Relaxed point defects in Tb3Au3Sb4 (I-43d)

Each is one defect in a periodic cell, named by the atoms that it adds and removes. Nearby atoms may have rearranged, and its site needn't be the most stable one. Unless it was free, the lattice is the bulk crystal's, which may come from another functional.

Sb in place of one Au atom (Au17Sb25Tb18, charge -1, atomic moments summing to 0.6 μB), relaxed in r2SCAN:
60
Lattice="0 -9.9062 0 0 0 9.9062 -14.8593 -4.9531 4.9531" pbc="T T T"
Sb -0.866 -5.786 0.862
Sb -3.344 -1.53 1.579
Tb -6.244 -9.891 2.442
Au -1.207 -9.875 2.459
Tb -3.698 -4.919 2.485
Sb -3.309 -8.262 3.235
Sb -6.545 -6.56 3.359
Au -4.962 -2.425 3.643
Tb -9.954 -7.403 3.69
Sb -9.072 -10.766 4.059
Sb -0.879 -4.052 4.083
Sb -10.834 -4.04 4.089
Au -7.454 -8.676 4.948
Au -12.406 -6.164 4.925
Au -2.425 -6.185 4.942
Tb -2.451 -1.212 4.923
Tb -12.38 -11.066 4.954
Tb -7.293 -3.747 5.18
Sb -3.968 -3.964 5.739
Sb -13.987 -13.954 5.816
Sb -5.835 -10.806 5.798
Tb -4.79 -7.72 5.936
Au -9.934 -12.352 6.161
Tb -14.809 -7.407 6.225
Sb -8.63 -6.591 6.431
Sb -11.549 -8.266 6.567
Sb -1.617 -8.316 6.569
Au -13.632 -9.894 7.429
Tb -8.784 -9.862 7.437
Tb -11.208 -4.906 7.423
Tb -1.218 -4.933 7.433
Au -3.74 -10.044 7.519
Sb -6.078 -5.65 7.568
Sb -11.526 -11.49 8.304
Sb -8.368 -3.262 8.259
Sb -1.574 -1.61 8.282
Tb -5.038 -2.711 8.569
Tb -14.821 -12.347 8.671
Au -9.96 -7.369 8.707
Sb -5.867 -9.01 8.98
Sb -13.992 -5.788 9.035
Sb -3.718 -5.86 9.167
Au -12.366 -13.599 9.928
Au -7.389 -11.122 9.862
Tb -12.403 -8.663 9.884
Tb -2.425 -8.649 9.886
Au -2.402 -3.613 9.974
Tb -7.589 -6.182 10.073
Sb -9.073 -9.043 10.755
Sb -10.776 -5.775 10.839
Tb -9.887 -12.35 11.127
Au -14.828 -7.411 11.124
Au -5 -7.427 11.089
Sb -13.253 -11.481 11.493
Sb -6.588 -3.338 11.484
Au -11.171 -9.872 12.351
Tb -13.66 -4.924 12.372
Au -8.651 -4.858 12.573
Sb -13.271 -8.269 13.237
Au -14.8 -12.341 13.61

Tb in place of one Sb atom (Au18Sb23Tb19, charge +2), relaxed in r2SCAN:
60
Lattice="0 -9.9062 0 0 0 9.9062 -14.8593 -4.9531 4.9531" pbc="T T T"
Sb -0.834 -5.895 0.861
Tb -0.025 -2.42 1.307
Sb -3.296 -1.573 1.674
Au -1.152 -9.717 2.351
Tb -6.215 -9.927 2.481
Tb -3.808 -4.951 2.491
Sb -6.593 -6.572 3.337
Sb -3.386 -8.315 3.404
Tb -9.87 -7.451 3.66
Au -4.948 -2.449 3.724
Sb -9.08 -10.785 4.042
Tb -0.179 -7.42 4.006
Sb -10.854 -4.115 4.036
Sb -0.907 -4.139 4.104
Tb -12.308 -10.755 4.797
Au -7.428 -8.695 4.938
Tb -7.431 -3.72 4.928
Au -2.596 -6.159 5.001
Au -12.44 -6.133 5.044
Tb -2.483 -1.196 4.953
Sb -5.818 -10.769 5.84
Sb -4.132 -4.05 5.841
Tb -13.629 -13.622 6.067
Au -9.989 -12.436 6.097
Tb -4.99 -7.464 6.244
Au -0.065 -2.521 6.177
Sb -11.555 -8.286 6.565
Sb -8.243 -6.612 6.554
Sb -1.648 -8.263 6.661
Au -13.681 -9.98 7.449
Tb -8.645 -10.003 7.384
Au -6.206 -4.937 7.436
Au -3.704 -9.955 7.468
Tb -10.858 -5.132 7.481
Tb -1.319 -4.911 7.459
Sb -11.606 -11.599 8.161
Sb -8.317 -3.34 8.236
Sb -1.582 -1.606 8.329
Au -9.827 -7.568 8.657
Tb -4.929 -2.504 8.692
Sb -5.824 -9.081 9.047
Sb -14.044 -5.802 8.992
Sb -4.114 -5.815 9.063
Au -12.365 -13.666 9.801
Tb -12.42 -8.615 9.84
Au -7.414 -11.198 9.887
Tb -2.503 -8.605 9.913
Tb -7.398 -6.22 9.904
Au -2.472 -3.714 9.971
Sb -10.748 -5.851 10.716
Sb -8.979 -9.082 10.75
Tb -9.897 -12.434 11.101
Au -4.954 -7.46 11.165
Sb -13.185 -11.574 11.489
Sb -6.579 -3.359 11.535
Au -11.134 -9.872 12.201
Tb -13.6 -5.012 12.287
Au -8.686 -4.978 12.363
Sb -13.215 -8.2 13.19
Au -14.717 -12.386 13.625

Tb in place of one Sb atom (Au18Sb23Tb19, charge +4), relaxed in r2SCAN:
60
Lattice="0 -9.9062 0 0 0 9.9062 -14.8593 -4.9531 4.9531" pbc="T T T"
Sb -0.865 -5.937 0.869
Tb -0.026 -2.543 1.267
Sb -3.266 -1.604 1.634
Tb -6.251 -9.933 2.456
Au -1.206 -9.787 2.471
Tb -3.816 -4.956 2.477
Sb -3.355 -8.303 3.334
Sb -6.611 -6.56 3.326
Tb -9.877 -7.451 3.676
Au -4.964 -2.47 3.69
Sb -10.875 -4.096 4.037
Sb -9.092 -10.765 4.05
Tb -0.147 -7.382 4.068
Sb -0.915 -4.152 4.09
Tb -12.311 -10.775 4.796
Au -7.422 -8.684 4.923
Tb -7.459 -3.713 4.921
Au -2.621 -6.182 4.983
Au -12.43 -6.13 5.042
Tb -2.521 -1.263 4.991
Sb -5.809 -10.774 5.778
Sb -4.137 -4.068 5.831
Tb -13.655 -13.634 6.121
Au -10.013 -12.418 6.099
Au -0.06 -2.503 6.138
Tb -4.993 -7.439 6.277
Sb -11.577 -8.289 6.568
Sb -8.243 -6.624 6.558
Sb -1.661 -8.282 6.66
Au -13.687 -10.04 7.443
Tb -8.64 -9.98 7.373
Au -3.731 -9.976 7.442
Au -6.219 -4.943 7.431
Tb -1.261 -4.928 7.427
Tb -10.828 -5.109 7.49
Sb -11.579 -11.568 8.184
Sb -8.312 -3.329 8.22
Sb -1.602 -1.632 8.316
Au -9.851 -7.564 8.655
Tb -4.942 -2.521 8.676
Sb -13.961 -5.788 8.921
Sb -5.828 -9.085 9.054
Sb -4.133 -5.826 9.058
Au -12.333 -13.645 9.799
Tb -12.424 -8.646 9.827
Tb -2.573 -8.627 9.839
Au -7.42 -11.197 9.871
Tb -7.437 -6.221 9.899
Au -2.484 -3.755 9.931
Sb -8.998 -9.079 10.743
Sb -10.773 -5.854 10.726
Tb -9.886 -12.413 11.098
Au -4.98 -7.456 11.167
Sb -13.185 -11.593 11.526
Sb -6.596 -3.365 11.517
Au -11.145 -9.863 12.205
Tb -13.602 -5.012 12.287
Au -8.712 -4.971 12.381
Sb -13.24 -8.188 13.19
Au -14.735 -12.439 13.653

Tb in place of one Sb atom (Au18Sb23Tb19, charge -2), relaxed in r2SCAN:
60
Lattice="0 -9.9062 0 0 0 9.9062 -14.8593 -4.9531 4.9531" pbc="T T T"
Sb -0.915 -5.939 0.877
Tb -0.045 -2.425 1.341
Sb -3.327 -1.562 1.632
Tb -6.181 -9.932 2.447
Au -1.196 -9.731 2.371
Tb -3.74 -4.93 2.458
Sb -6.571 -6.581 3.348
Sb -3.401 -8.307 3.415
Tb -9.921 -7.418 3.702
Au -4.952 -2.451 3.715
Sb -9.077 -10.806 4.031
Tb -0.194 -7.387 4.006
Sb -10.859 -4.163 4.026
Sb -0.887 -4.095 4.047
Tb -12.324 -10.881 4.706
Au -7.438 -8.71 4.894
Tb -7.429 -3.74 4.905
Tb -2.464 -1.188 4.95
Au -2.612 -6.123 5.015
Au -12.535 -6.127 5.112
Sb -5.85 -10.775 5.835
Sb -4.138 -4.021 5.854
Au -10.011 -12.475 6.086
Tb -13.677 -13.607 6.157
Tb -4.992 -7.469 6.22
Au -0.072 -2.525 6.209
Sb -11.521 -8.337 6.531
Sb -8.255 -6.633 6.546
Sb -1.667 -8.229 6.638
Au -13.672 -10.056 7.337
Tb -8.712 -10.015 7.359
Au -3.725 -9.956 7.446
Au -6.215 -4.933 7.426
Tb -10.925 -5.152 7.509
Tb -1.269 -4.958 7.463
Sb -11.585 -11.615 8.188
Sb -8.347 -3.365 8.233
Sb -1.59 -1.544 8.321
Au -9.838 -7.581 8.67
Tb -4.915 -2.508 8.692
Sb -5.82 -9.074 9.044
Sb -14.052 -5.833 9.02
Sb -4.117 -5.835 9.027
Au -12.404 -13.668 9.834
Tb -12.478 -8.682 9.796
Au -7.43 -11.219 9.856
Tb -2.414 -8.605 9.887
Tb -7.411 -6.246 9.885
Au -2.426 -3.703 9.909
Sb -8.941 -9.087 10.738
Sb -10.804 -5.889 10.747
Tb -9.942 -12.457 11.119
Au -4.919 -7.442 11.152
Sb -13.221 -11.46 11.436
Sb -6.574 -3.381 11.512
Au -11.095 -9.813 12.189
Au -8.679 -5.002 12.337
Tb -13.621 -4.99 12.42
Sb -13.203 -8.224 13.211
Au -14.688 -12.469 13.642

Tb in place of one Sb atom (Au18Sb23Tb19, charge +3, atomic moments summing to 0.6 μB), relaxed in r2SCAN:
60
Lattice="0 -9.9062 0 0 0 9.9062 -14.8593 -4.9531 4.9531" pbc="T T T"
Sb -0.844 -5.916 0.873
Tb -0.02 -2.483 1.287
Sb -3.282 -1.584 1.651
Au -1.181 -9.752 2.422
Tb -6.229 -9.926 2.47
Tb -3.809 -4.95 2.484
Sb -6.597 -6.567 3.335
Sb -3.371 -8.302 3.372
Tb -9.873 -7.447 3.673
Au -4.952 -2.455 3.708
Sb -9.083 -10.772 4.048
Tb -0.156 -7.39 4.044
Sb -10.861 -4.103 4.042
Sb -0.909 -4.139 4.096
Tb -12.302 -10.759 4.801
Au -7.424 -8.689 4.934
Tb -7.44 -3.713 4.928
Au -2.602 -6.165 4.995
Au -12.437 -6.127 5.044
Tb -2.499 -1.219 4.968
Sb -5.811 -10.771 5.814
Sb -4.13 -4.053 5.836
Tb -13.643 -13.625 6.098
Au -9.997 -12.422 6.101
Au -0.058 -2.504 6.154
Tb -4.987 -7.449 6.258
Sb -11.558 -8.283 6.567
Sb -8.238 -6.615 6.557
Sb -1.65 -8.269 6.663
Au -13.678 -10.002 7.449
Tb -8.639 -9.99 7.381
Au -6.207 -4.937 7.435
Tb -1.289 -4.911 7.443
Au -3.714 -9.962 7.456
Tb -10.842 -5.115 7.487
Sb -11.589 -11.581 8.176
Sb -8.31 -3.333 8.232
Sb -1.587 -1.614 8.322
Au -9.831 -7.561 8.659
Tb -4.931 -2.51 8.686
Sb -13.995 -5.787 8.956
Sb -5.823 -9.08 9.05
Sb -4.117 -5.819 9.063
Au -12.343 -13.651 9.807
Tb -12.415 -8.628 9.836
Au -7.413 -11.194 9.882
Tb -2.539 -8.616 9.882
Tb -7.41 -6.217 9.904
Au -2.473 -3.732 9.952
Sb -10.756 -5.85 10.722
Sb -8.984 -9.078 10.751
Tb -9.887 -12.42 11.104
Au -4.964 -7.456 11.167
Sb -13.181 -11.581 11.514
Sb -6.584 -3.359 11.529
Au -11.136 -9.864 12.207
Tb -13.598 -5.01 12.291
Au -8.695 -4.973 12.376
Sb -13.226 -8.191 13.191
Au -14.725 -12.404 13.642

Tb in place of one Sb atom (Au18Sb23Tb19, charge +1, atomic moments summing to 0.6 μB), relaxed in r2SCAN:
60
Lattice="0 -9.9062 0 0 0 9.9062 -14.8593 -4.9531 4.9531" pbc="T T T"
Sb -0.842 -5.879 0.848
Tb -0.023 -2.415 1.316
Sb -3.304 -1.569 1.667
Au -1.17 -9.716 2.369
Tb -6.213 -9.922 2.468
Tb -3.79 -4.945 2.483
Sb -6.581 -6.577 3.333
Sb -3.393 -8.305 3.41
Tb -9.888 -7.437 3.686
Au -4.952 -2.45 3.718
Sb -9.079 -10.785 4.042
Tb -0.174 -7.412 4.023
Sb -10.841 -4.14 4.039
Sb -0.91 -4.122 4.096
Tb -12.319 -10.79 4.765
Au -7.427 -8.698 4.931
Tb -7.434 -3.72 4.923
Au -2.593 -6.149 5.008
Tb -2.476 -1.203 4.952
Au -12.472 -6.121 5.075
Sb -5.822 -10.771 5.834
Sb -4.132 -4.043 5.84
Tb -13.666 -13.621 6.098
Au -9.998 -12.442 6.092
Tb -4.989 -7.462 6.231
Au -0.048 -2.514 6.186
Sb -11.537 -8.306 6.551
Sb -8.245 -6.613 6.553
Sb -1.651 -8.246 6.655
Au -13.682 -9.993 7.435
Tb -8.67 -10.002 7.372
Au -6.206 -4.933 7.433
Au -3.703 -9.951 7.46
Tb -10.883 -5.143 7.482
Tb -1.29 -4.926 7.463
Sb -11.614 -11.625 8.164
Sb -8.325 -3.344 8.234
Sb -1.579 -1.599 8.325
Au -9.824 -7.569 8.658
Tb -4.924 -2.498 8.691
Sb -5.822 -9.076 9.044
Sb -14.048 -5.805 9.005
Sb -4.108 -5.81 9.055
Au -12.367 -13.677 9.828
Tb -12.428 -8.648 9.83
Au -7.417 -11.201 9.876
Tb -2.468 -8.604 9.901
Tb -7.395 -6.227 9.902
Au -2.465 -3.704 9.957
Sb -8.968 -9.083 10.742
Sb -10.748 -5.867 10.726
Tb -9.909 -12.438 11.112
Au -4.934 -7.46 11.155
Sb -13.197 -11.523 11.467
Sb -6.576 -3.362 11.524
Au -11.117 -9.843 12.206
Tb -13.601 -4.986 12.344
Au -8.676 -4.985 12.36
Sb -13.209 -8.199 13.2
Au -14.699 -12.416 13.633

Tb in place of one Sb atom (Au18Sb23Tb19, charge -1, atomic moments summing to 0.7 μB), relaxed in r2SCAN:
60
Lattice="0 -9.9062 0 0 0 9.9062 -14.8593 -4.9531 4.9531" pbc="T T T"
Sb -0.892 -5.886 0.841
Tb -0.033 -2.416 1.335
Sb -3.327 -1.575 1.649
Tb -6.204 -9.927 2.448
Au -1.205 -9.729 2.384
Tb -3.763 -4.94 2.464
Sb -6.576 -6.587 3.331
Sb -3.405 -8.3 3.413
Tb -9.914 -7.427 3.707
Au -4.96 -2.455 3.713
Sb -9.085 -10.801 4.035
Tb -0.175 -7.405 4.019
Sb -10.848 -4.161 4.031
Sb -0.901 -4.108 4.07
Tb -12.337 -10.868 4.717
Au -7.436 -8.71 4.908
Tb -7.442 -3.733 4.909
Au -2.604 -6.136 5.008
Tb -2.472 -1.202 4.951
Au -12.517 -6.133 5.094
Sb -5.84 -10.778 5.83
Sb -4.137 -4.037 5.841
Tb -13.686 -13.628 6.141
Au -10.014 -12.465 6.088
Tb -4.995 -7.468 6.214
Au -0.052 -2.515 6.199
Sb -11.525 -8.34 6.535
Sb -8.256 -6.627 6.546
Sb -1.667 -8.23 6.641
Au -13.682 -10.042 7.372
Tb -8.71 -10.013 7.356
Au -3.716 -9.953 7.449
Au -6.216 -4.933 7.422
Tb -10.924 -5.15 7.491
Tb -1.265 -4.951 7.46
Sb -11.602 -11.632 8.184
Sb -8.342 -3.358 8.231
Sb -1.586 -1.575 8.318
Au -9.832 -7.578 8.659
Tb -4.926 -2.5 8.685
Sb -5.823 -9.075 9.039
Sb -14.056 -5.821 9.015
Sb -4.115 -5.821 9.034
Au -12.384 -13.684 9.848
Tb -12.458 -8.688 9.8
Au -7.43 -11.212 9.859
Tb -2.415 -8.604 9.887
Tb -7.406 -6.242 9.889
Au -2.453 -3.697 9.92
Sb -8.954 -9.087 10.733
Sb -10.775 -5.893 10.742
Tb -9.934 -12.45 11.12
Au -4.918 -7.456 11.143
Sb -13.215 -11.475 11.448
Sb -6.578 -3.373 11.51
Au -11.101 -9.813 12.197
Au -8.676 -4.998 12.345
Tb -13.615 -4.978 12.417
Sb -13.208 -8.221 13.203
Au -14.695 -12.469 13.643

Au in place of one Tb atom (Au19Sb24Tb17, charge -2), loosely relaxed in r2SCAN:
60
Lattice="0 -9.9062 0 0 0 9.9062 -14.8593 -4.9531 4.9531" pbc="T T T"
Sb -0.84 -5.788 0.852
Tb -0.019 -2.415 1.178
Sb -3.326 -1.571 1.608
Au -1.251 -9.814 2.42
Tb -6.205 -9.876 2.478
Tb -3.736 -4.925 2.461
Sb -3.351 -8.239 3.318
Sb -6.55 -6.539 3.325
Tb -9.845 -7.359 3.652
Au -4.921 -2.438 3.712
Sb -0.833 -4.041 4.049
Sb -8.994 -10.757 4.08
Sb -10.722 -4.074 4.132
Au -12.357 -6.144 4.898
Au -2.421 -6.149 4.92
Tb -12.342 -11.242 4.954
Au -7.382 -8.641 4.979
Tb -7.434 -3.692 4.953
Tb -2.482 -1.209 4.957
Sb -13.953 -13.956 5.82
Sb -5.782 -10.746 5.816
Sb -4.054 -4.062 5.805
Au -9.844 -12.364 6.237
Tb -4.932 -7.395 6.171
Sb -11.285 -8.49 6.319
Sb -1.621 -8.256 6.545
Sb -8.269 -6.512 6.513
Au -13.557 -9.873 7.397
Tb -8.622 -9.922 7.441
Au -6.173 -4.9 7.402
Tb -1.234 -4.929 7.438
Au -3.702 -9.885 7.451
Au -12.469 -6.676 7.78
Sb -11.496 -11.536 8.3
Sb -8.3 -3.331 8.32
Sb -1.597 -1.595 8.277
Tb -14.774 -12.295 8.64
Au -9.793 -7.42 8.613
Au 0.001 -7.424 8.659
Tb -4.943 -2.455 8.675
Sb -5.815 -9.012 9.037
Sb -4.086 -5.79 9.025
Sb -14.22 -5.538 9.265
Au -7.384 -11.131 9.894
Tb -12.303 -8.722 9.947
Tb -2.46 -8.611 9.886
Tb -7.435 -6.133 9.862
Au -2.47 -3.69 9.905
Au -12.315 -13.596 9.975
Sb -10.737 -5.81 10.725
Sb -9.024 -9.033 10.771
Au -14.828 -7.457 11.14
Au -4.946 -7.4 11.118
Tb -9.889 -12.368 11.153
Sb -13.233 -11.474 11.542
Sb -6.533 -3.313 11.516
Au -11.12 -9.878 12.436
Tb -13.569 -4.911 12.426
Au -8.645 -4.907 12.359
Sb -13.245 -8.265 13.249

Au in place of one Tb atom (Au19Sb24Tb17, charge -1, atomic moments summing to 0.6 μB), loosely relaxed in r2SCAN:
60
Lattice="0 -9.9062 0 0 0 9.9062 -14.8593 -4.9531 4.9531" pbc="T T T"
Sb -0.827 -5.771 0.848
Tb -0.022 -2.416 1.182
Sb -3.329 -1.573 1.612
Au -1.261 -9.815 2.42
Tb -6.196 -9.885 2.466
Tb -3.729 -4.92 2.456
Sb -3.355 -8.239 3.319
Sb -6.555 -6.553 3.325
Tb -9.84 -7.358 3.651
Au -4.928 -2.446 3.708
Sb -8.999 -10.784 4.087
Sb -10.709 -4.071 4.128
Sb -0.838 -4.038 4.055
Au -12.342 -6.127 4.912
Au -2.435 -6.146 4.923
Tb -12.346 -11.238 4.961
Au -7.379 -8.657 4.964
Tb -7.427 -3.703 4.961
Tb -2.491 -1.22 4.958
Sb -13.966 -13.963 5.819
Sb -5.779 -10.753 5.812
Sb -4.065 -4.063 5.801
Tb -4.933 -7.403 6.173
Au -9.857 -12.357 6.257
Sb -11.286 -8.489 6.329
Sb -1.623 -8.254 6.542
Sb -8.266 -6.523 6.503
Au -13.557 -9.868 7.409
Tb -8.579 -9.916 7.439
Au -6.174 -4.91 7.404
Tb -1.249 -4.927 7.431
Au -3.701 -9.887 7.451
Au -12.464 -6.66 7.785
Sb -11.511 -11.537 8.3
Sb -8.29 -3.329 8.321
Sb -1.601 -1.595 8.28
Tb -14.812 -12.292 8.64
Au -9.786 -7.429 8.609
Tb -4.941 -2.461 8.667
Sb -5.808 -9.014 9.04
Sb -4.087 -5.792 9.03
Sb -14.229 -5.539 9.268
Au -7.378 -11.137 9.896
Tb -12.318 -8.712 9.944
Tb -2.46 -8.606 9.879
Tb -7.42 -6.13 9.865
Au -2.472 -3.687 9.903
Au -12.334 -13.596 9.98
Sb -10.726 -5.776 10.699
Sb -9.014 -9.032 10.758
Au -14.832 -7.458 11.148
Au -4.944 -7.401 11.119
Tb -9.881 -12.373 11.159
Sb -13.226 -11.454 11.544
Sb -6.532 -3.318 11.513
Au -11.097 -9.878 12.426
Tb -13.604 -4.912 12.443
Au -8.64 -4.909 12.361
Sb -13.212 -8.259 13.234
Au -14.858 -12.368 13.609

Sb in place of one Au atom (Au35Sb49Tb36, charge +4), relaxed in r2SCAN:
120
Lattice="-9.9062 0 9.9062 -9.9062 0 -9.9062 -4.9531 -14.8593 -4.9531" pbc="T T T"
Sb -14.013 -14 -14.012
Au -16.093 -14.852 -12.382
Au -13.604 -9.887 -12.385
Sb -11.493 -11.538 -11.483
Tb -14.853 -12.375 -11.148
Au -12.416 -13.608 -9.861
Tb -12.368 -8.631 -9.917
Au -12.374 -3.714 -9.894
Sb -10.748 -5.792 -9.044
Au -14.856 -7.439 -8.67
Tb -9.899 -2.468 -8.658
Tb -9.945 -12.352 -8.575
Sb -16.456 -13.22 -8.291
Sb -13.25 -11.485 -8.281
Au -18.586 -14.849 -7.455
Tb -16.09 -9.891 -7.431
Au -11.135 -9.861 -7.441
Tb -13.62 -4.96 -7.435
Au -8.65 -4.955 -7.424
Sb -13.231 -8.268 -6.582
Sb -16.471 -6.594 -6.57
Sb -6.56 -6.569 -6.562
Au -14.829 -12.352 -6.167
Tb -9.884 -7.415 -6.176
Au -14.835 -2.494 -6.188
Sb -20.701 -13.99 -5.839
Sb -10.796 -13.944 -5.784
Sb -18.974 -10.748 -5.799
Sb -9.041 -10.743 -5.805
Sb -10.76 -4.069 -5.818
Sb -9.063 -0.862 -5.794
Tb -17.409 -13.482 -5.101
Tb -12.342 -11.023 -4.954
Au -12.362 -6.18 -4.978
Tb -17.286 -3.82 -4.951
Tb -12.378 -1.249 -4.967
Tb -7.419 -13.594 -4.936
Au -17.326 -8.678 -4.935
Au -7.42 -8.655 -4.934
Tb -7.464 -3.731 -4.929
Sb -13.798 -13.964 -4.169
Sb -15.708 -10.771 -4.065
Sb -5.808 -10.76 -4.082
Sb -13.994 -4.111 -4.091
Sb -4.111 -4.121 -4.104
Sb -15.75 -0.885 -4.115
Sb -5.844 -0.841 -4.061
Au -19.89 -12.377 -3.749
Au -9.881 -12.348 -3.705
Tb -14.846 -7.424 -3.731
Tb -4.933 -7.421 -3.713
Au -9.929 -2.489 -3.694
Sb -21.416 -8.274 -3.341
Sb -11.513 -8.256 -3.333
Sb -18.193 -6.573 -3.337
Sb -8.281 -6.56 -3.328
Tb -21.197 -14.851 -2.476
Sb -16.094 -14.848 -2.481
Tb -11.023 -14.849 -2.476
Tb -18.601 -9.874 -2.484
Au -13.61 -9.861 -2.465
Tb -8.667 -9.882 -2.468
Au -16.091 -4.986 -2.469
Tb -11.169 -4.952 -2.468
Au -6.185 -4.96 -2.465
Tb -8.7 -0.009 -2.488
Au -3.725 -0.001 -2.448
Sb -18.392 -13.174 -1.595
Sb -8.271 -13.233 -1.612
Sb -11.5 -11.496 -1.61
Sb -18.196 -3.356 -1.626
Sb -8.272 -3.334 -1.631
Sb -11.545 -1.603 -1.597
Tb -14.896 -2.496 -1.328
Au -19.807 -7.401 -1.235
Au -9.897 -7.403 -1.232
Tb -4.917 -2.509 -1.232
Tb -14.771 -12.232 -1.118
Sb -15.739 -9.031 -0.851
Sb -5.797 -9.036 -0.863
Sb -4.085 -5.813 -0.851
Sb -13.993 -5.822 -0.838
Au -17.349 -1.239 -0.05
Au -12.322 -13.584 0.024
Au -17.353 -11.159 -0.019
Au -7.405 -11.128 -0.019
Tb -12.365 -8.637 -0.002
Tb -17.328 -6.209 0.008
Tb -7.418 -6.206 -0.001
Au -12.416 -3.687 0.022
Au -7.35 -1.265 -0.034
Sb -18.94 -9.041 0.849
Sb -9.033 -9.04 0.855
Sb -10.789 -5.802 0.86
Tb -9.817 -2.614 1.138
Tb -9.874 -12.34 1.237
Au -14.855 -7.449 1.251
Sb -16.49 -13.247 1.604
Sb -13.231 -11.519 1.636
Sb -16.437 -3.309 1.579
Sb -6.551 -3.348 1.62
Sb -13.454 -1.669 1.591
Sb -3.321 -1.612 1.616
Tb -13.649 -14.838 2.494
Tb -16.123 -9.893 2.482
Au -11.138 -9.889 2.46
Tb -13.649 -4.977 2.491
Au -8.658 -4.989 2.473
Sb -13.23 -8.293 3.339
Au -14.881 -12.358 3.709
Tb -9.894 -7.434 3.732
Au -14.935 -2.474 3.76
Sb -10.751 -4.067 4.074
Sb -8.863 -0.881 4.168
Tb -12.422 -11.111 4.928
Au -12.354 -6.18 4.931
Tb -12.465 -1.361 5.094
Au -9.878 -2.485 6.174
Tb -11.14 -4.952 7.429
Sb -11.503 -1.622 8.298

Sb in place of one Au atom (Au35Sb49Tb36, charge +3, atomic moments summing to 0.6 μB), relaxed in r2SCAN:
120
Lattice="-9.9062 0 9.9062 -9.9062 0 -9.9062 -4.9531 -14.8593 -4.9531" pbc="T T T"
Sb -14.015 -14.001 -14.011
Au -16.091 -14.857 -12.38
Au -13.603 -9.893 -12.382
Sb -11.498 -11.541 -11.486
Tb -14.848 -12.376 -11.146
Au -12.412 -13.611 -9.86
Au -17.306 -11.131 -9.921
Tb -12.37 -8.636 -9.913
Au -12.377 -3.717 -9.899
Sb -10.766 -5.811 -9.044
Au -14.854 -7.439 -8.666
Tb -9.902 -2.481 -8.655
Tb -9.937 -12.36 -8.587
Sb -16.45 -13.227 -8.285
Sb -13.247 -11.488 -8.279
Au -18.574 -14.857 -7.441
Tb -16.086 -9.894 -7.427
Au -11.13 -9.87 -7.443
Tb -13.617 -4.963 -7.434
Au -8.671 -4.963 -7.428
Sb -13.231 -8.281 -6.577
Sb -16.468 -6.589 -6.564
Sb -6.569 -6.576 -6.565
Au -14.831 -12.357 -6.167
Tb -9.89 -7.422 -6.172
Au -14.826 -2.496 -6.183
Sb -20.701 -13.996 -5.833
Sb -10.782 -13.951 -5.784
Sb -18.972 -10.754 -5.792
Sb -9.036 -10.749 -5.807
Sb -10.766 -4.078 -5.815
Sb -9.063 -0.863 -5.79
Tb -17.4 -13.498 -5.081
Tb -12.339 -11.045 -4.953
Au -12.366 -6.188 -4.976
Tb -17.29 -3.789 -4.952
Tb -12.376 -1.252 -4.956
Tb -7.417 -13.6 -4.943
Au -17.328 -8.679 -4.935
Au -7.419 -8.66 -4.934
Tb -7.463 -3.734 -4.943
Sb -13.777 -13.932 -4.145
Sb -15.71 -10.773 -4.066
Sb -5.806 -10.762 -4.081
Sb -13.993 -4.116 -4.083
Sb -4.113 -4.117 -4.106
Sb -15.723 -0.879 -4.103
Sb -5.843 -0.846 -4.061
Au -19.887 -12.385 -3.739
Au -9.874 -12.351 -3.703
Tb -14.849 -7.43 -3.724
Tb -4.932 -7.422 -3.716
Au -9.923 -2.49 -3.694
Sb -21.42 -8.275 -3.343
Sb -11.512 -8.264 -3.331
Sb -18.201 -6.574 -3.341
Sb -8.282 -6.563 -3.329
Tb -11.013 -14.852 -2.466
Tb -18.602 -9.884 -2.485
Au -13.607 -9.874 -2.464
Tb -8.661 -9.884 -2.465
Au -16.099 -4.989 -2.477
Tb -11.168 -4.955 -2.471
Au -6.188 -4.959 -2.468
Tb -8.691 -0.009 -2.476
Au -3.722 0 -2.448
Sb -18.365 -13.201 -1.606
Sb -8.262 -13.235 -1.611
Sb -11.487 -11.491 -1.604
Sb -18.204 -3.364 -1.633
Sb -8.269 -3.331 -1.625
Sb -11.532 -1.609 -1.589
Tb -14.902 -2.497 -1.303
Au -19.807 -7.411 -1.236
Au -9.896 -7.405 -1.23
Tb -4.923 -2.501 -1.232
Tb -14.758 -12.264 -1.135
Sb -15.738 -9.039 -0.856
Sb -5.796 -9.035 -0.86
Sb -4.089 -5.815 -0.854
Sb -14.003 -5.831 -0.849
Au -12.296 -13.577 0.035
Au -17.344 -11.171 -0.033
Tb -12.366 -8.641 -0.001
Tb -17.336 -6.204 0.011
Tb -7.417 -6.205 0.001
Au -12.412 -3.704 0.015
Au -7.359 -1.257 -0.019
Au -17.365 -1.249 -0.048
Sb -18.934 -9.052 0.844
Sb -9.029 -9.04 0.859
Sb -10.787 -5.807 0.865
Tb -9.828 -2.613 1.137
Au -14.858 -7.454 1.248
Tb -9.86 -12.346 1.255
Sb -13.515 -1.668 1.531
Sb -16.483 -13.248 1.6
Sb -13.228 -11.516 1.634
Sb -16.475 -3.329 1.594
Sb -6.549 -3.346 1.624
Sb -3.317 -1.615 1.617
Tb -13.635 -14.839 2.488
Tb -16.123 -9.901 2.475
Au -11.135 -9.889 2.466
Tb -13.668 -4.967 2.481
Au -8.657 -4.987 2.479
Tb -16.25 -0.008 2.471
Sb -11.132 -0.047 2.453
Sb -13.234 -8.295 3.339
Au -14.875 -12.361 3.707
Tb -9.895 -7.433 3.736
Au -14.928 -2.473 3.75
Sb -10.759 -4.06 4.068
Sb -8.834 -0.87 4.188
Tb -12.418 -11.121 4.932
Au -12.359 -6.177 4.923
Tb -12.47 -1.349 5.078
Au -9.888 -2.486 6.174
Tb -11.14 -4.955 7.426
Sb -11.504 -1.621 8.294
